Relaxed structures from a DFT study of these cases:
- P in place of one Si atom in the top plane of the Si-terminated Mo3Si(110) surface
- P in place of one Si atom 3.2 Å below the Si-terminated Mo3Si(110) surface

They can include metastable forms, forms that only their symmetry keeps from distorting, and reference structures, such as a clean host or a free molecule. Many lattices were held, and may come from another functional. Learned potentials proposed many of the starting structures, and made any amorphous part.

A slab (36 Mo, 1 P and 15 Si atoms), relaxed in rev-vdW-DF2 with the first 16 atoms held:
52
Lattice="8.4742 0 0 -2.8247 7.9895 0 0 0 23.9" pbc="T T F"
Si 0 0 5.5
Si 4.237 0 5.5
Si -1.412 3.995 5.5
Si 2.825 3.995 5.5
Mo 6.356 1.498 6.365
Mo 0.706 2.497 6.365
Mo 0.706 5.493 6.365
Mo 3.531 6.491 6.365
Mo 2.119 0 7.23
Mo 3.531 1.997 7.23
Mo 4.943 3.995 7.23
Mo -2.119 5.992 7.23
Mo 7.768 0.499 8.095
Mo -0.706 3.495 8.095
Mo 2.119 4.494 8.095
Mo 2.119 7.49 8.095
Si 1.411 1.999 8.933
Si 5.651 1.996 8.933
Si 0.002 5.991 8.932
Si 4.235 5.993 8.933
Mo 3.511 0.511 9.831
Mo 3.55 3.482 9.832
Mo 6.338 4.509 9.831
Mo -2.1 7.477 9.83
Mo -0.705 1.998 10.669
Mo 0.707 3.996 10.666
Mo 2.118 5.991 10.666
Mo 3.53 7.989 10.669
Mo 4.951 2.491 11.548
Mo 2.115 1.5 11.552
Mo 4.94 5.496 11.552
Mo -0.707 6.492 11.554
Si 8.468 0.004 12.418
Si -1.413 3.997 12.412
Si 2.828 3.992 12.414
Si 1.41 7.988 12.412
Mo 6.431 1.445 13.284
Mo 0.631 2.563 13.275
Mo 0.788 5.435 13.268
Mo 3.443 6.539 13.275
Mo 2.119 0.003 14.113
Mo 3.525 1.996 14.105
Mo 4.942 4 14.105
Mo 6.353 5.99 14.113
Mo 7.879 0.421 15.057
Mo -0.789 3.525 15.08
Mo 2.182 4.45 15.083
Mo 2.064 7.559 15.08
P 5.715 1.952 15.575
Si 0.074 5.94 15.64
Si 1.355 2.04 15.652
Si 4.178 6.033 15.652

A slab (36 Mo, 1 P and 15 Si atoms), relaxed in rev-vdW-DF2 with the first 16 atoms held:
52
Lattice="8.4742 0 0 -2.8247 7.9895 0 0 0 23.9" pbc="T T F"
Si 0 0 5.5
Si 4.237 0 5.5
Si -1.412 3.995 5.5
Si 2.825 3.995 5.5
Mo 6.356 1.498 6.365
Mo 0.706 2.497 6.365
Mo 0.706 5.493 6.365
Mo 3.531 6.491 6.365
Mo 2.119 0 7.23
Mo 3.531 1.997 7.23
Mo 4.943 3.995 7.23
Mo -2.119 5.992 7.23
Mo 7.768 0.499 8.095
Mo -0.706 3.495 8.095
Mo 2.119 4.494 8.095
Mo 2.119 7.49 8.095
Si 1.413 2 8.928
Si 5.652 1.995 8.935
Si -0.002 5.994 8.93
Si 4.235 5.991 8.928
Mo 3.514 0.515 9.83
Mo 3.549 3.483 9.834
Mo 6.335 4.505 9.83
Mo -2.103 7.48 9.838
Mo -0.703 1.998 10.662
Mo 0.703 3.997 10.661
Mo 2.116 5.994 10.661
Mo 3.531 7.987 10.662
Mo 2.105 1.494 11.549
Mo 4.943 5.507 11.549
Mo -0.698 6.485 11.546
Mo 4.946 2.495 11.554
Si 4.236 0.003 12.411
P 8.471 0.001 12.405
Si 2.829 3.991 12.411
Si 7.059 3.994 12.411
Mo 6.459 1.425 13.257
Mo 0.621 2.553 13.266
Mo 0.793 5.431 13.263
Mo 3.449 6.552 13.266
Mo 2.112 0.004 14.093
Mo 3.536 1.994 14.11
Mo 4.948 3.992 14.11
Mo 6.35 5.997 14.093
Mo 7.838 0.451 15.076
Mo -0.773 3.552 15.072
Mo 2.19 4.444 15.072
Mo 2.044 7.536 15.072
Si 5.721 1.948 15.628
Si 1.351 2.041 15.642
Si 0.053 5.956 15.629
Si 4.176 6.037 15.642
